Relaxed surfaces of TaSc17Mo2RuO36 (P1)

Miller indices refer to the conventional cell with roughly a = 9.3 Å, b = 9.2 Å, c = 8.7 Å, alpha = 89.9°, beta = 90.1°, gamma = 120.3°. A slab's termination, or an adsorbate's site, needn't be the most stable one. Unless it was free, the lattice is the bulk crystal's, which may come from another functional.

A (001) slab (4 Mo, 72 O, 2 Ru, 34 Sc and 2 Ta atoms, net moment 4 μB), relaxed in r2SCAN with the first 50 atoms held:
114
Lattice="9.2364 0 0 -4.5765 7.9906 0 0 0 31.4727" pbc="T T F"
O 0.845 3.528 11.907
O -1.845 5.551 11.921
O 1.152 6.872 11.942
O 3.321 1.379 12.329
O 6.362 2.31 12.348
O 4.074 4.257 12.361
O 0.907 1.28 13.14
O 5.309 6.54 13.241
O 7.637 0.149 13.274
O -1.097 3.793 13.715
O -0.736 7.069 13.748
O 1.909 5.11 13.758
Sc 0.833 3.288 14.049
Sc -2.103 5.583 14.036
Sc 1.319 7.038 14.051
Mo 4.63 7.931 14.298
Sc 6.785 2.383 14.446
Sc 3.323 0.931 14.485
Sc 3.795 4.6 14.482
O 5.383 0.939 14.784
O 2.742 2.845 14.793
O 5.758 4.191 14.785
O -0.564 1.517 15.289
O 3.708 6.703 15.348
O -2.981 7.827 15.313
O 0.669 3.844 16.125
O -1.576 5.538 16.142
O 1.006 6.62 16.154
O 3.502 1.102 16.642
O 6.543 2.455 16.621
O 3.859 4.381 16.663
Sc 2.5 2.913 16.93
Sc 5.475 0.701 16.952
Sc 5.943 4.37 16.963
Mo 0.041 5.316 17.179
Sc -0.815 1.983 17.374
Sc -2.408 7.646 17.367
Sc 3.33 6.271 17.457
O 7.359 0.229 17.718
O 5.414 6.239 17.714
O 1.156 1.525 17.782
O -0.869 3.979 18.198
O 1.606 5.172 18.238
O -0.671 6.736 18.239
O 2.865 2.853 19.048
O 5.166 1.042 19.056
O 5.826 3.93 19.056
O 3.529 6.474 19.538
O -2.767 7.811 19.549
O -0.598 1.67 19.564
O 0.656 3.768 7.464
O -1.588 5.605 7.526
O 1.062 6.627 7.492
O 3.468 1.179 7.915
O 6.472 2.409 7.94
O 3.957 4.352 8.018
Mo 0.072 5.31 8.245
Sc 5.41 0.712 8.39
Sc 2.552 2.967 8.35
Sc 5.993 4.324 8.429
Sc -0.873 2.074 8.795
Sc 3.299 6.197 8.84
Sc -2.274 7.639 8.767
O 7.389 0.201 8.997
O 5.425 6.304 8.991
O 1.121 1.535 9.103
O -0.974 3.991 9.495
O 1.631 5.097 9.528
O -0.594 6.839 9.543
O 5.207 1.079 10.397
O 2.866 2.831 10.392
O 5.802 3.973 10.431
O -0.625 1.687 10.891
O 3.522 6.466 10.859
O -2.755 7.819 10.873
Sc 7.037 0.339 11.209
Ta 1.413 1.72 11.187
Sc 5.452 5.895 11.19
Ru 4.628 2.654 11.414
Sc -1.401 3.624 11.539
Sc 2.176 5.066 11.601
Sc -0.774 7.346 11.58
Sc 7.078 0.346 19.917
Ta 1.423 1.693 19.885
Sc 5.413 5.859 19.898
Ru 4.646 2.624 20.013
Sc -1.367 3.599 20.241
Sc 2.204 5.078 20.316
Sc -0.797 7.34 20.287
O 0.849 3.543 20.573
O -1.867 5.54 20.604
O 1.152 6.887 20.618
O 3.386 1.336 20.981
O 6.39 2.326 20.989
O 4.039 4.234 21.005
O 0.994 1.298 21.793
O 7.624 0.17 21.975
O 5.224 6.429 21.962
O -1.047 3.815 22.431
O 1.88 5.142 22.48
O -0.737 7.006 22.474
Sc 0.893 3.216 22.65
Sc -2.21 5.578 22.64
Sc 1.358 7.114 22.654
Sc 3.318 0.995 23.045
Sc 6.768 2.319 23.01
Sc 3.879 4.591 23.039
Mo 4.621 7.907 23.219
O 5.316 0.962 23.457
O 2.794 2.894 23.475
O 5.786 4.08 23.462
O -0.542 1.547 23.894
O -2.93 7.801 23.901
O 3.671 6.66 24.078

A (001) slab (4 Mo, 72 O, 2 Ru, 34 Sc and 2 Ta atoms, net moment 4 μB), relaxed in r2SCAN with the first 51 atoms held:
114
Lattice="9.2364 0 0 -4.5765 7.9906 0 0 0 31.4414" pbc="T T F"
O 5.383 0.939 11.861
O 2.742 2.845 11.87
O 5.758 4.191 11.862
O -0.564 1.517 12.366
O 3.708 6.703 12.425
O -2.981 7.827 12.39
O 0.669 3.844 13.202
O -1.576 5.538 13.22
O 1.006 6.62 13.231
O 3.502 1.102 13.719
O 6.543 2.455 13.698
O 3.859 4.381 13.741
Sc 5.475 0.701 14.03
Sc 2.5 2.913 14.008
Sc 5.943 4.37 14.041
Mo 0.041 5.316 14.256
Sc -2.408 7.646 14.444
Sc -0.815 1.983 14.451
Sc 3.33 6.271 14.534
O 7.359 0.229 14.795
O 5.414 6.239 14.791
O 1.156 1.525 14.859
O -0.869 3.979 15.275
O 1.606 5.172 15.316
O -0.671 6.736 15.316
O 5.166 1.042 16.133
O 2.865 2.853 16.125
O 5.826 3.93 16.134
O -0.598 1.67 16.641
O 3.529 6.474 16.615
O -2.767 7.811 16.626
Ta 1.432 1.712 16.94
Sc 5.446 5.846 16.936
Sc 7.036 0.343 16.959
Ru 4.637 2.633 17.127
Sc -1.398 3.588 17.317
Sc 2.219 5.057 17.387
Sc -0.785 7.362 17.361
O 0.85 3.519 17.659
O -1.84 5.542 17.673
O 1.158 6.863 17.695
O 3.326 1.37 18.081
O 6.368 2.302 18.1
O 4.08 4.249 18.113
O 0.912 1.272 18.892
O 7.642 0.14 19.027
O 5.315 6.531 18.993
O -1.091 3.784 19.467
O 1.915 5.101 19.51
O -0.73 7.061 19.5
Sc -2.097 5.575 19.789
O 5.117 0.928 7.593
O 2.722 2.882 7.585
O 5.909 3.938 7.59
O -0.503 1.673 7.855
O 3.518 6.5 7.863
O -2.797 7.9 7.86
Sc 7.081 0.285 8.3
Sc 5.394 5.808 8.297
Ta 1.396 1.699 8.384
Ru 4.669 2.58 8.424
Sc -1.451 3.551 8.649
Sc 2.312 4.994 8.701
Sc -0.799 7.473 8.7
O -1.789 5.594 8.911
O 0.733 3.654 8.972
O 1.143 6.798 8.969
O 6.414 2.234 9.435
O 3.352 1.364 9.485
O 4.123 4.296 9.451
O 7.669 0.102 10.319
O 0.921 1.367 10.272
O 5.358 6.59 10.303
O -1.133 3.802 10.787
O 1.952 5.12 10.823
O -0.73 7.071 10.814
Sc 0.824 3.36 11.103
Sc -2.093 5.592 11.081
Sc 1.311 7.029 11.087
Mo 4.623 7.924 11.419
Sc 6.77 2.395 11.528
Sc 3.329 0.938 11.568
Sc 3.802 4.566 11.552
Sc 1.306 6.994 19.846
Sc 0.815 3.318 19.857
Mo 4.64 7.94 19.996
Sc 6.785 2.393 20.205
Sc 3.34 0.918 20.259
Sc 3.776 4.578 20.253
O 5.412 0.922 20.537
O 5.755 4.209 20.527
O 2.714 2.817 20.559
O -0.641 1.487 21.021
O 3.759 6.654 21.069
O -2.976 7.892 21.051
O 0.595 3.747 21.911
O -1.613 5.612 21.889
O 1.11 6.608 21.925
O 6.492 2.501 22.42
O 3.853 4.324 22.431
O 3.573 1.125 22.456
Sc 5.554 0.602 22.598
Sc 2.372 2.904 22.628
Sc 6.003 4.49 22.591
Sc -0.761 1.991 23.036
Sc 3.315 6.301 23.078
Sc -2.468 7.67 23.059
Mo 0.015 5.32 23.194
O 7.435 0.25 23.465
O 1.145 1.444 23.495
O 5.34 6.274 23.476
O -1.02 4.029 23.935
O 1.647 5.058 23.948
O -0.598 6.827 23.971
